Relaxed structures from a DFT study of W at the coincidence interface of Mo(110) with N-terminated TiN(111)

They can include metastable forms and reference structures, such as a clean host or a free molecule. Learned potentials proposed many of the starting structures, and made any amorphous part.

A periodic cell (Mo82N52Ti39W), relaxed in r2SCAN with the first 40 atoms held:
174
Lattice="7.2762 2.5725 0 -1.819 12.8626 0 -0.2757 -3.5504 21.373" pbc="T T T"
Ti 0.015 -1.74 17.378
Ti 2.944 -1.738 17.407
Ti 1.447 0.794 17.412
Ti 4.363 0.821 17.388
Ti 2.827 3.326 17.446
Ti 5.783 3.336 17.439
Ti 4.052 11.103 17.44
Ti -0.108 3.313 17.484
Ti 4.223 5.902 17.507
Ti -0.28 8.522 17.497
Ti 1.272 5.947 17.57
Ti 2.655 8.497 17.606
Ti 5.615 8.504 17.551
N -0.018 -0.075 18.58
N 2.939 -0.001 18.638
N 1.364 2.379 18.619
N 4.292 2.438 18.578
N 1.493 -2.5 18.743
N 5.896 0.07 18.739
N 2.763 4.922 18.721
N 5.657 4.893 18.734
N -0.099 4.889 18.769
N 4.308 7.502 18.804
N 2.532 10.395 18.79
N 5.403 10.395 18.83
N 1.118 7.726 18.938
Mo 1.327 3.854 20.045
Mo 0.167 -1.526 20.117
Mo 2.932 -1.48 20.129
Mo 4.039 3.883 20.07
Mo 5.771 6.43 20.092
Mo 2.882 6.502 20.074
Mo -0.609 1.146 20.228
Mo 2.06 1.147 20.243
Mo 4.737 1.131 20.185
Mo -0.511 8.806 20.2
Mo 3.935 11.397 20.162
Mo 0.17 6.25 20.304
Mo 4.79 8.903 20.287
Mo 2.164 9.014 20.381
Mo 1.467 3.444 1.006
Mo 4.181 3.447 1.034
Mo 6.905 3.444 1.046
Mo 6 6.038 0.967
Mo 0.532 6.061 1.004
Mo 3.253 6.058 0.968
Mo 2.371 8.622 1.019
Mo 5.081 8.641 1.015
Mo 2.342 0.89 1.077
Mo -0.377 8.595 1.101
Mo -1.287 11.187 1.117
Mo 1.448 11.168 1.127
Mo 4.178 11.162 1.108
Mo 3.269 13.774 1.146
Mo 0.509 2.187 3.274
Mo 3.233 2.185 3.289
Mo 5.972 2.184 3.298
Mo -0.36 4.754 3.253
Mo 2.355 4.758 3.251
Mo 5.067 4.757 3.264
Mo 1.472 7.318 3.28
Mo 4.196 7.324 3.258
Mo 0.54 9.882 3.32
Mo 3.277 9.885 3.307
Mo 6.011 9.883 3.295
Mo -0.394 12.464 3.306
Mo 2.34 12.463 3.323
Mo 5.078 12.458 3.334
Mo 2.338 0.885 5.504
Mo 1.447 3.474 5.487
Mo 4.17 3.476 5.478
Mo 6.893 3.466 5.494
Mo 0.545 6.036 5.498
Mo 3.274 6.041 5.501
Mo 5.999 6.041 5.497
Mo -0.376 8.598 5.522
Mo 2.36 8.6 5.509
Mo 5.092 8.605 5.5
Mo -1.303 11.164 5.51
Mo 1.427 11.162 5.518
Mo 4.163 11.166 5.523
Mo 3.245 13.739 5.51
Mo 1.37 -0.439 7.725
Mo 5.938 2.147 7.701
Mo 0.554 2.197 7.732
W 3.239 2.164 7.702
Mo -0.303 4.796 7.715
Mo 2.425 4.797 7.715
Mo 5.133 4.787 7.735
Mo 1.501 7.337 7.744
Mo 4.24 7.354 7.727
Mo -1.248 7.315 7.76
Mo 0.504 9.859 7.77
Mo 3.27 9.868 7.767
Mo 2.276 12.421 7.75
Mo 5.021 12.424 7.764
Mo 4.568 0.786 10.038
Mo 2.674 8.441 10.044
Mo 5.574 8.436 10.049
Mo -0.212 8.453 10.041
Mo 1.297 11.049 10.025
Mo 4.18 11.035 10.033
Mo -1.598 11.069 10.021
Mo 1.597 0.756 10.06
Mo -0.151 3.314 10.065
Mo 2.833 3.301 10.065
Mo 5.855 3.302 10.069
Mo 1.225 5.868 10.059
Mo 4.171 5.88 10.067
N 3.05 -0.062 11.287
N 0.077 -0.041 11.286
N 1.363 2.536 11.317
N 4.352 2.543 11.299
N 2.727 5.077 11.344
N 5.678 5.092 11.332
N 1.23 7.601 11.348
N -0.197 10.194 11.313
N 2.704 10.177 11.327
N 5.605 10.17 11.338
N 4.166 12.782 11.293
N -0.215 5.061 11.352
N 4.14 7.616 11.352
Ti 1.525 -0.924 12.518
Ti 2.895 1.675 12.53
Ti 5.853 1.657 12.515
Ti 2.644 11.923 12.532
Ti -0.062 1.677 12.554
Ti 1.315 4.232 12.591
Ti 4.262 4.243 12.576
Ti -0.201 6.77 12.615
Ti 2.724 6.78 12.614
Ti 5.652 6.786 12.606
Ti -1.703 9.339 12.561
Ti 1.228 9.338 12.591
Ti 4.151 9.339 12.604
N 0.066 -1.795 13.729
N 1.457 0.783 13.719
N 4.401 0.784 13.717
N 5.779 3.357 13.733
N -0.121 3.362 13.785
N 2.826 3.359 13.758
N 1.272 5.93 13.814
N 4.21 5.933 13.805
N -0.234 8.483 13.796
N 2.69 8.486 13.814
N 5.617 8.494 13.817
N 1.181 11.061 13.752
N 4.112 11.056 13.774
Ti 0.007 -0.078 14.975
Ti 2.951 -0.087 14.982
Ti 5.879 -0.092 14.998
Ti 1.381 2.479 14.984
Ti 4.337 2.493 14.981
Ti 2.764 5.051 15.032
Ti 5.711 5.051 15.005
Ti -0.284 10.199 15.021
Ti 2.654 10.196 15.049
Ti -0.173 5.05 15.069
Ti 1.239 7.627 15.098
Ti 4.165 7.63 15.091
Ti 5.59 10.203 15.072
N 1.484 -0.925 16.183
N 4.42 -0.925 16.214
N -0.066 1.631 16.209
N 2.881 1.639 16.181
N 5.822 1.646 16.174
N 4.268 4.202 16.238
N -1.74 9.357 16.248
N 1.318 4.205 16.283
N -0.21 6.77 16.339
N 2.722 6.771 16.342
N 5.66 6.769 16.307
N 1.204 9.348 16.3
N 4.124 9.342 16.336

A periodic cell (Mo82N52Ti39W), relaxed in r2SCAN with the first 40 atoms held:
174
Lattice="7.2762 2.5725 0 -1.819 12.8626 0 -0.2757 -3.5504 21.373" pbc="T T T"
Ti 0.015 -1.74 17.378
Ti 2.944 -1.738 17.407
Ti 1.447 0.794 17.412
Ti 4.363 0.821 17.388
Ti 2.827 3.326 17.446
Ti 5.783 3.336 17.439
Ti 4.052 11.103 17.44
Ti -0.108 3.313 17.484
Ti 4.223 5.902 17.507
Ti -0.28 8.522 17.497
Ti 1.272 5.947 17.57
Ti 2.655 8.497 17.606
Ti 5.615 8.504 17.551
N -0.018 -0.075 18.58
N 2.939 -0.001 18.638
N 1.364 2.379 18.619
N 4.292 2.438 18.578
N 1.493 -2.5 18.743
N 5.896 0.07 18.739
N 2.763 4.922 18.721
N 5.657 4.893 18.734
N -0.099 4.889 18.769
N 4.308 7.502 18.804
N 2.532 10.395 18.79
N 5.403 10.395 18.83
N 1.118 7.726 18.938
Mo 1.327 3.854 20.045
Mo 0.167 -1.526 20.117
Mo 2.932 -1.48 20.129
Mo 4.039 3.883 20.07
Mo 5.771 6.43 20.092
Mo 2.882 6.502 20.074
Mo -0.609 1.146 20.228
Mo 2.06 1.147 20.243
Mo 4.737 1.131 20.185
Mo -0.511 8.806 20.2
Mo 3.935 11.397 20.162
Mo 0.17 6.25 20.304
Mo 4.79 8.903 20.287
Mo 2.164 9.014 20.381
Mo 1.468 3.444 1.006
Mo 4.181 3.447 1.034
Mo 6.905 3.444 1.046
Mo 6 6.038 0.967
Mo 0.532 6.061 1.004
Mo 3.253 6.059 0.967
Mo 2.371 8.622 1.018
Mo 5.081 8.641 1.014
Mo 2.342 0.89 1.077
Mo -0.378 8.596 1.102
Mo -1.286 11.188 1.118
Mo 1.447 11.168 1.127
Mo 4.178 11.163 1.108
Mo 3.268 13.774 1.146
Mo 0.51 2.187 3.273
Mo 3.233 2.185 3.291
Mo 5.972 2.185 3.299
Mo -0.361 4.755 3.252
Mo 2.355 4.758 3.251
Mo 5.067 4.757 3.264
Mo 1.472 7.318 3.279
Mo 4.196 7.324 3.258
Mo 0.54 9.883 3.32
Mo 3.277 9.885 3.306
Mo 6.011 9.884 3.295
Mo -0.394 12.466 3.308
Mo 2.339 12.464 3.323
Mo 5.079 12.46 3.333
Mo 2.338 0.887 5.507
Mo 1.445 3.475 5.484
Mo 4.17 3.476 5.48
Mo 6.894 3.467 5.495
Mo 0.546 6.037 5.497
Mo 3.275 6.039 5.501
Mo 6.001 6.042 5.495
Mo -0.377 8.599 5.522
Mo 2.36 8.601 5.509
Mo 5.091 8.606 5.501
Mo -1.304 11.164 5.511
Mo 1.426 11.165 5.519
Mo 4.162 11.166 5.522
Mo 3.244 13.74 5.509
Mo 1.362 -0.439 7.728
Mo 5.931 2.146 7.701
Mo 0.556 2.198 7.729
Mo 3.237 2.167 7.7
Mo -0.299 4.797 7.713
Mo 2.427 4.798 7.718
Mo 5.139 4.787 7.734
Mo 1.503 7.337 7.745
Mo 4.244 7.35 7.726
Mo -1.249 7.314 7.76
Mo 0.503 9.857 7.771
W 3.269 9.87 7.766
Mo 2.272 12.423 7.752
Mo 5.016 12.425 7.765
Mo 4.573 0.784 10.043
Mo 2.675 8.446 10.043
Mo 5.574 8.434 10.047
Mo -0.214 8.452 10.044
Mo 1.3 11.049 10.023
Mo 4.181 11.029 10.032
Mo -1.596 11.065 10.02
Mo 1.596 0.756 10.064
Mo -0.151 3.313 10.062
Mo 2.833 3.302 10.059
Mo 5.854 3.301 10.067
Mo 1.223 5.869 10.057
Mo 4.17 5.878 10.066
N 3.051 -0.064 11.288
N 0.075 -0.043 11.287
N 1.364 2.538 11.314
N 4.351 2.544 11.297
N -0.217 5.061 11.349
N 2.726 5.075 11.343
N 5.678 5.092 11.331
N 1.23 7.602 11.348
N -0.196 10.193 11.314
N 2.704 10.177 11.33
N 5.605 10.167 11.34
N 4.167 12.78 11.296
N 4.14 7.616 11.353
Ti 1.525 -0.924 12.517
Ti 2.896 1.674 12.527
Ti 5.852 1.658 12.514
Ti 2.644 11.923 12.537
Ti -0.061 1.677 12.553
Ti 1.316 4.231 12.589
Ti 4.262 4.242 12.575
Ti -0.202 6.769 12.616
Ti 2.723 6.779 12.613
Ti 5.653 6.785 12.607
Ti -1.702 9.338 12.562
Ti 1.227 9.337 12.594
Ti 4.151 9.338 12.607
N 0.066 -1.795 13.73
N 1.457 0.783 13.718
N 4.401 0.784 13.717
N 5.779 3.357 13.733
N -0.12 3.362 13.784
N 2.826 3.359 13.757
N 1.273 5.929 13.814
N 4.209 5.932 13.804
N -0.235 8.482 13.797
N 2.69 8.484 13.814
N 5.617 8.493 13.818
N 1.181 11.061 13.752
N 4.112 11.055 13.775
Ti 0.007 -0.078 14.976
Ti 2.95 -0.087 14.981
Ti 5.879 -0.092 14.999
Ti 1.381 2.479 14.983
Ti 4.337 2.493 14.98
Ti 2.764 5.05 15.032
Ti 5.711 5.051 15.005
Ti -0.283 10.198 15.022
Ti -0.173 5.049 15.068
Ti 1.239 7.627 15.098
Ti 4.165 7.63 15.09
Ti 2.654 10.196 15.05
Ti 5.59 10.203 15.071
N 1.484 -0.925 16.183
N 4.42 -0.925 16.214
N -0.065 1.631 16.209
N 2.881 1.639 16.181
N 5.822 1.645 16.174
N 4.268 4.202 16.238
N -1.74 9.357 16.249
N 1.318 4.204 16.283
N -0.21 6.77 16.339
N 2.722 6.771 16.342
N 5.66 6.769 16.307
N 1.204 9.348 16.301
N 4.125 9.342 16.336

A periodic cell (Mo82N52Ti39W), relaxed in r2SCAN with the first 40 atoms held:
174
Lattice="7.2762 2.5725 0 -1.819 12.8626 0 -0.2757 -3.5504 21.373" pbc="T T T"
Ti 0.015 -1.74 17.378
Ti 2.944 -1.738 17.407
Ti 1.447 0.794 17.412
Ti 4.363 0.821 17.388
Ti 2.827 3.326 17.446
Ti 5.783 3.336 17.439
Ti 4.052 11.103 17.44
Ti -0.108 3.313 17.484
Ti 4.223 5.902 17.507
Ti -0.28 8.522 17.497
Ti 1.272 5.947 17.57
Ti 2.655 8.497 17.606
Ti 5.615 8.504 17.551
N -0.018 -0.075 18.58
N 2.939 -0.001 18.638
N 1.364 2.379 18.619
N 4.292 2.438 18.578
N 1.493 -2.5 18.743
N 5.896 0.07 18.739
N 2.763 4.922 18.721
N 5.657 4.893 18.734
N -0.099 4.889 18.769
N 4.308 7.502 18.804
N 2.532 10.395 18.79
N 5.403 10.395 18.83
N 1.118 7.726 18.938
Mo 1.327 3.854 20.045
Mo 0.167 -1.526 20.117
Mo 2.932 -1.48 20.129
Mo 4.039 3.883 20.07
Mo 5.771 6.43 20.092
Mo 2.882 6.502 20.074
Mo -0.609 1.146 20.228
Mo 2.06 1.147 20.243
Mo 4.737 1.131 20.185
Mo -0.511 8.806 20.2
Mo 3.935 11.397 20.162
Mo 0.17 6.25 20.304
Mo 4.79 8.903 20.287
Mo 2.164 9.014 20.381
Mo 1.467 3.444 1.006
Mo 4.181 3.447 1.034
Mo 6.905 3.444 1.046
Mo 6 6.038 0.967
Mo 0.532 6.061 1.004
Mo 3.253 6.059 0.967
Mo 2.371 8.622 1.019
Mo 5.08 8.641 1.014
Mo 2.341 0.89 1.077
Mo -0.378 8.596 1.101
Mo -1.287 11.188 1.118
Mo 1.447 11.168 1.126
Mo 4.178 11.162 1.109
Mo 3.268 13.774 1.146
Mo 0.509 2.187 3.274
Mo 3.233 2.185 3.291
Mo 5.971 2.185 3.3
Mo -0.362 4.755 3.251
Mo 2.355 4.758 3.251
Mo 5.066 4.757 3.264
Mo 1.471 7.319 3.28
Mo 4.195 7.324 3.259
Mo 0.539 9.882 3.319
Mo 3.276 9.885 3.307
Mo 6.01 9.883 3.294
Mo -0.395 12.466 3.307
Mo 2.339 12.465 3.323
Mo 5.078 12.459 3.334
Mo 2.337 0.887 5.506
Mo 1.444 3.475 5.484
Mo 4.169 3.475 5.479
Mo 6.892 3.467 5.495
Mo 0.545 6.035 5.497
Mo 3.275 6.04 5.501
Mo 5.999 6.042 5.496
Mo -0.377 8.598 5.522
Mo 2.358 8.6 5.51
Mo 5.091 8.606 5.501
Mo -1.304 11.164 5.512
Mo 1.425 11.164 5.518
Mo 4.161 11.166 5.522
Mo 3.244 13.738 5.51
Mo 1.363 -0.437 7.727
Mo 5.928 2.146 7.702
Mo 0.554 2.2 7.73
Mo 3.236 2.165 7.7
Mo -0.302 4.797 7.714
Mo 2.427 4.795 7.718
Mo 5.138 4.789 7.734
Mo 1.503 7.334 7.743
Mo 4.242 7.353 7.727
Mo -1.247 7.316 7.76
W 0.504 9.859 7.769
Mo 3.267 9.87 7.768
Mo 2.271 12.422 7.75
Mo 5.018 12.424 7.766
Mo 4.573 0.782 10.041
Mo 2.675 8.441 10.043
Mo 5.573 8.438 10.047
Mo -0.21 8.456 10.039
Mo 1.298 11.048 10.025
Mo 4.181 11.034 10.036
Mo -1.594 11.067 10.021
Mo 1.595 0.757 10.065
Mo -0.15 3.314 10.063
Mo 2.834 3.302 10.059
Mo 5.855 3.302 10.067
Mo 1.225 5.869 10.058
Mo 4.17 5.878 10.065
N 3.05 -0.061 11.289
N 0.075 -0.043 11.288
N 1.364 2.539 11.314
N 4.352 2.544 11.296
N 2.727 5.075 11.343
N 5.679 5.093 11.331
N 1.231 7.602 11.349
N 4.138 7.616 11.35
N -0.196 10.194 11.316
N 2.705 10.175 11.329
N 5.605 10.171 11.338
N 4.169 12.78 11.295
N -0.216 5.062 11.35
Ti 1.524 -0.922 12.521
Ti 2.896 1.677 12.528
Ti 5.853 1.657 12.512
Ti 2.645 11.923 12.532
Ti -0.061 1.677 12.553
Ti 1.316 4.231 12.589
Ti 4.263 4.243 12.575
Ti -0.201 6.77 12.615
Ti 2.724 6.78 12.614
Ti 5.653 6.787 12.606
Ti -1.703 9.337 12.566
Ti 1.228 9.338 12.593
Ti 4.151 9.339 12.605
N 0.067 -1.795 13.731
N 1.457 0.784 13.719
N 4.401 0.784 13.717
N 5.779 3.356 13.732
N -0.121 3.363 13.784
N 2.827 3.36 13.758
N 1.273 5.929 13.813
N 4.21 5.932 13.804
N -0.234 8.483 13.797
N 2.69 8.485 13.814
N 5.617 8.494 13.817
N 1.182 11.062 13.752
N 4.111 11.055 13.775
Ti 0.007 -0.078 14.975
Ti 2.95 -0.087 14.981
Ti 5.88 -0.092 14.998
Ti 1.381 2.478 14.983
Ti 4.337 2.494 14.981
Ti 2.764 5.051 15.032
Ti 5.711 5.052 15.005
Ti -0.283 10.198 15.022
Ti 2.654 10.196 15.049
Ti -0.172 5.05 15.068
Ti 1.238 7.627 15.098
Ti 4.166 7.63 15.09
Ti 5.59 10.202 15.072
N 1.484 -0.925 16.183
N 4.42 -0.925 16.214
N -0.066 1.631 16.209
N 2.881 1.639 16.181
N 5.822 1.646 16.174
N 4.268 4.202 16.238
N -1.74 9.357 16.249
N 1.318 4.205 16.282
N -0.21 6.77 16.34
N 2.722 6.771 16.342
N 5.66 6.77 16.307
N 1.204 9.348 16.301
N 4.125 9.342 16.336

A periodic cell (Mo82N52Ti39W), relaxed in r2SCAN with the first 40 atoms held:
174
Lattice="7.2762 2.5725 0 -1.819 12.8626 0 -0.2757 -3.5504 21.373" pbc="T T T"
Ti 0.015 -1.74 17.378
Ti 2.944 -1.738 17.407
Ti 1.447 0.794 17.412
Ti 4.363 0.821 17.388
Ti 2.827 3.326 17.446
Ti 5.783 3.336 17.439
Ti 4.052 11.103 17.44
Ti -0.108 3.313 17.484
Ti 4.223 5.902 17.507
Ti -0.28 8.522 17.497
Ti 1.272 5.947 17.57
Ti 2.655 8.497 17.606
Ti 5.615 8.504 17.551
N -0.018 -0.075 18.58
N 2.939 -0.001 18.638
N 1.364 2.379 18.619
N 4.292 2.438 18.578
N 1.493 -2.5 18.743
N 5.896 0.07 18.739
N 2.763 4.922 18.721
N 5.657 4.893 18.734
N -0.099 4.889 18.769
N 4.308 7.502 18.804
N 2.532 10.395 18.79
N 5.403 10.395 18.83
N 1.118 7.726 18.938
Mo 1.327 3.854 20.045
Mo 0.167 -1.526 20.117
Mo 2.932 -1.48 20.129
Mo 4.039 3.883 20.07
Mo 5.771 6.43 20.092
Mo 2.882 6.502 20.074
Mo -0.609 1.146 20.228
Mo 2.06 1.147 20.243
Mo 4.737 1.131 20.185
Mo -0.511 8.806 20.2
Mo 3.935 11.397 20.162
Mo 0.17 6.25 20.304
Mo 4.79 8.903 20.287
Mo 2.164 9.014 20.381
Mo 1.468 3.443 1.006
Mo 4.181 3.447 1.034
Mo 6.905 3.444 1.046
Mo 6 6.038 0.967
Mo 0.532 6.06 1.004
Mo 3.253 6.058 0.968
Mo 2.371 8.622 1.019
Mo 5.081 8.641 1.014
Mo 2.342 0.89 1.077
Mo -0.378 8.595 1.101
Mo -1.287 11.187 1.118
Mo 1.447 11.167 1.127
Mo 4.178 11.162 1.108
Mo 3.268 13.774 1.146
Mo 0.51 2.186 3.274
Mo 3.233 2.184 3.291
Mo 5.971 2.184 3.299
Mo -0.361 4.753 3.251
Mo 2.355 4.757 3.251
Mo 5.067 4.756 3.264
Mo 1.471 7.318 3.281
Mo 4.195 7.323 3.258
Mo 0.539 9.881 3.32
Mo 3.276 9.883 3.306
Mo 6.011 9.883 3.294
Mo -0.394 12.465 3.307
Mo 2.339 12.463 3.323
Mo 5.078 12.457 3.332
Mo 2.338 0.886 5.507
Mo 1.444 3.474 5.484
Mo 4.169 3.475 5.479
Mo 6.893 3.467 5.495
Mo 0.546 6.035 5.497
Mo 3.274 6.039 5.501
Mo 5.999 6.041 5.496
Mo -0.377 8.597 5.523
Mo 2.359 8.6 5.51
Mo 5.091 8.603 5.5
Mo -1.305 11.162 5.511
Mo 1.425 11.163 5.518
Mo 4.161 11.164 5.521
Mo 3.245 13.737 5.51
Mo 1.361 -0.44 7.727
Mo 5.929 2.146 7.701
Mo 0.554 2.197 7.73
Mo 3.234 2.163 7.699
Mo -0.301 4.794 7.714
Mo 2.427 4.796 7.718
Mo 5.137 4.788 7.735
Mo 1.503 7.335 7.744
Mo 4.241 7.353 7.728
Mo -1.247 7.313 7.758
Mo 0.502 9.858 7.771
Mo 3.27 9.869 7.766
Mo 2.272 12.42 7.752
W 5.019 12.423 7.764
Mo 4.575 0.784 10.042
Mo 2.674 8.444 10.044
Mo 5.574 8.436 10.049
Mo -0.21 8.451 10.04
Mo 4.187 11.038 10.029
Mo -1.594 11.064 10.023
Mo 1.3 11.052 10.026
Mo 1.595 0.756 10.065
Mo -0.149 3.313 10.063
Mo 2.835 3.302 10.059
Mo 5.855 3.302 10.069
Mo 1.224 5.868 10.058
Mo 4.171 5.878 10.066
N 3.052 -0.063 11.288
N 0.075 -0.041 11.289
N 1.366 2.538 11.314
N 4.353 2.544 11.298
N 2.727 5.075 11.343
N 5.679 5.092 11.331
N 1.23 7.602 11.346
N -0.194 10.191 11.316
N 2.705 10.179 11.326
N 5.606 10.17 11.339
N 4.169 12.78 11.297
N -0.215 5.061 11.351
N 4.14 7.616 11.352
Ti 1.525 -0.923 12.518
Ti 2.897 1.674 12.527
Ti 5.853 1.658 12.515
Ti 2.644 11.921 12.536
Ti -0.06 1.679 12.554
Ti 1.317 4.231 12.589
Ti 4.263 4.243 12.575
Ti -0.2 6.769 12.616
Ti 2.724 6.78 12.613
Ti 5.654 6.786 12.606
Ti -1.701 9.338 12.564
Ti 1.228 9.337 12.592
Ti 4.152 9.339 12.604
N 0.067 -1.795 13.73
N 1.457 0.783 13.718
N 4.402 0.784 13.717
N 5.78 3.357 13.733
N -0.12 3.363 13.785
N 2.827 3.359 13.758
N 1.273 5.929 13.813
N 4.21 5.932 13.804
N -0.233 8.482 13.797
N 2.69 8.485 13.814
N 5.617 8.494 13.817
N 1.182 11.061 13.752
N 4.113 11.055 13.775
Ti 0.007 -0.078 14.975
Ti 2.951 -0.087 14.981
Ti 5.88 -0.092 14.999
Ti 1.382 2.479 14.983
Ti 4.338 2.493 14.98
Ti 2.764 5.051 15.032
Ti 5.711 5.051 15.005
Ti -0.282 10.198 15.022
Ti 2.655 10.195 15.05
Ti -0.172 5.05 15.068
Ti 1.239 7.627 15.098
Ti 4.166 7.63 15.09
Ti 5.59 10.202 15.072
N 1.485 -0.925 16.183
N 4.42 -0.925 16.214
N -0.065 1.631 16.209
N 2.881 1.639 16.181
N 5.823 1.646 16.174
N 4.268 4.202 16.238
N -1.739 9.358 16.249
N 1.319 4.205 16.283
N -0.21 6.77 16.339
N 2.722 6.771 16.342
N 5.66 6.769 16.307
N 1.204 9.348 16.301
N 4.125 9.341 16.336

A periodic cell (Mo82N52Ti39W), relaxed in r2SCAN with the first 40 atoms held:
174
Lattice="7.2762 2.5725 0 -1.819 12.8626 0 -0.2757 -3.5504 21.373" pbc="T T T"
Ti 0.015 -1.74 17.378
Ti 2.944 -1.738 17.407
Ti 1.447 0.794 17.412
Ti 4.363 0.821 17.388
Ti 2.827 3.326 17.446
Ti 5.783 3.336 17.439
Ti 4.052 11.103 17.44
Ti -0.108 3.313 17.484
Ti 4.223 5.902 17.507
Ti -0.28 8.522 17.497
Ti 1.272 5.947 17.57
Ti 2.655 8.497 17.606
Ti 5.615 8.504 17.551
N -0.018 -0.075 18.58
N 2.939 -0.001 18.638
N 1.364 2.379 18.619
N 4.292 2.438 18.578
N 1.493 -2.5 18.743
N 5.896 0.07 18.739
N 2.763 4.922 18.721
N 5.657 4.893 18.734
N -0.099 4.889 18.769
N 4.308 7.502 18.804
N 2.532 10.395 18.79
N 5.403 10.395 18.83
N 1.118 7.726 18.938
Mo 1.327 3.854 20.045
Mo 0.167 -1.526 20.117
Mo 2.932 -1.48 20.129
Mo 4.039 3.883 20.07
Mo 5.771 6.43 20.092
Mo 2.882 6.502 20.074
Mo -0.609 1.146 20.228
Mo 2.06 1.147 20.243
Mo 4.737 1.131 20.185
Mo -0.511 8.806 20.2
Mo 3.935 11.397 20.162
Mo 0.17 6.25 20.304
Mo 4.79 8.903 20.287
Mo 2.164 9.014 20.381
Mo 1.467 3.443 1.006
Mo 4.18 3.446 1.034
Mo 6.904 3.443 1.046
Mo 5.998 6.038 0.967
Mo 0.531 6.06 1.004
Mo 3.252 6.058 0.968
Mo 2.37 8.621 1.019
Mo 5.079 8.64 1.014
Mo 2.34 0.889 1.077
Mo -0.379 8.595 1.101
Mo -1.288 11.187 1.118
Mo 1.446 11.167 1.126
Mo 4.177 11.162 1.109
Mo 3.267 13.774 1.146
Mo 0.507 2.185 3.274
Mo 3.23 2.183 3.291
Mo 5.968 2.184 3.299
Mo -0.363 4.753 3.251
Mo 2.353 4.757 3.251
Mo 5.064 4.755 3.264
Mo 1.469 7.317 3.28
Mo 4.194 7.322 3.258
Mo 0.537 9.88 3.319
Mo 3.274 9.883 3.307
Mo 6.008 9.882 3.295
Mo -0.397 12.464 3.307
Mo 2.337 12.462 3.322
Mo 5.076 12.457 3.334
Mo 2.336 0.884 5.507
Mo 1.44 3.474 5.484
Mo 4.166 3.474 5.48
Mo 6.889 3.465 5.496
Mo 0.542 6.035 5.497
Mo 3.271 6.038 5.502
Mo 5.996 6.041 5.495
Mo -0.379 8.597 5.523
Mo 2.357 8.597 5.509
Mo 5.089 8.604 5.501
Mo -1.309 11.162 5.511
Mo 1.422 11.162 5.517
Mo 4.159 11.164 5.523
Mo 3.24 13.735 5.509
Mo 1.359 -0.44 7.728
Mo 5.922 2.144 7.703
Mo 0.547 2.195 7.729
Mo 3.228 2.162 7.698
Mo -0.305 4.795 7.714
Mo 2.422 4.796 7.719
Mo 5.132 4.786 7.735
Mo 1.499 7.335 7.744
Mo 4.239 7.35 7.728
Mo -1.249 7.313 7.76
Mo 0.502 9.857 7.769
Mo 3.267 9.867 7.765
W 2.27 12.418 7.751
Mo 5.014 12.424 7.768
Mo 4.578 0.782 10.045
Mo 2.675 8.442 10.046
Mo 5.573 8.436 10.048
Mo -0.212 8.453 10.042
Mo 4.184 11.033 10.03
Mo -1.589 11.07 10.022
Mo 1.304 11.054 10.018
Mo 1.598 0.758 10.066
Mo -0.147 3.313 10.062
Mo 2.838 3.303 10.059
Mo 5.857 3.302 10.068
Mo 1.225 5.868 10.058
Mo 4.172 5.877 10.066
N 3.053 -0.065 11.288
N 0.077 -0.043 11.289
N 1.368 2.539 11.314
N 4.354 2.546 11.298
N 2.728 5.075 11.344
N 5.681 5.093 11.331
N 1.231 7.601 11.348
N -0.194 10.195 11.313
N 2.705 10.178 11.327
N 5.604 10.17 11.337
N 4.172 12.777 11.297
N -0.215 5.061 11.351
N 4.141 7.615 11.352
Ti 1.525 -0.925 12.521
Ti 2.898 1.675 12.528
Ti 5.854 1.657 12.513
Ti 2.646 11.922 12.535
Ti -0.059 1.677 12.554
Ti 1.317 4.231 12.589
Ti 4.264 4.244 12.575
Ti -0.2 6.77 12.615
Ti 2.725 6.78 12.614
Ti 5.654 6.786 12.606
Ti -1.701 9.337 12.564
Ti 1.229 9.338 12.591
Ti 4.152 9.339 12.605
N 0.068 -1.795 13.731
N 1.458 0.783 13.719
N 4.403 0.784 13.717
N 5.781 3.357 13.732
N -0.119 3.362 13.784
N 2.828 3.359 13.758
N 1.274 5.929 13.813
N 4.211 5.932 13.804
N -0.233 8.483 13.796
N 2.691 8.485 13.814
N 5.618 8.494 13.817
N 1.183 11.061 13.753
N 4.113 11.055 13.776
Ti 0.008 -0.078 14.975
Ti 2.952 -0.087 14.981
Ti 5.88 -0.092 14.998
Ti 1.382 2.479 14.983
Ti 4.338 2.493 14.98
Ti 2.765 5.051 15.033
Ti 5.712 5.052 15.005
Ti -0.282 10.198 15.022
Ti -0.172 5.05 15.069
Ti 1.239 7.627 15.097
Ti 4.166 7.63 15.09
Ti 2.655 10.196 15.05
Ti 5.59 10.202 15.072
N 1.485 -0.925 16.183
N 4.42 -0.925 16.214
N -0.065 1.631 16.209
N 2.882 1.639 16.181
N 5.823 1.646 16.174
N 4.269 4.202 16.238
N -1.739 9.357 16.249
N 1.319 4.205 16.283
N -0.209 6.77 16.34
N 2.722 6.771 16.342
N 5.661 6.769 16.307
N 1.205 9.348 16.301
N 4.125 9.342 16.336
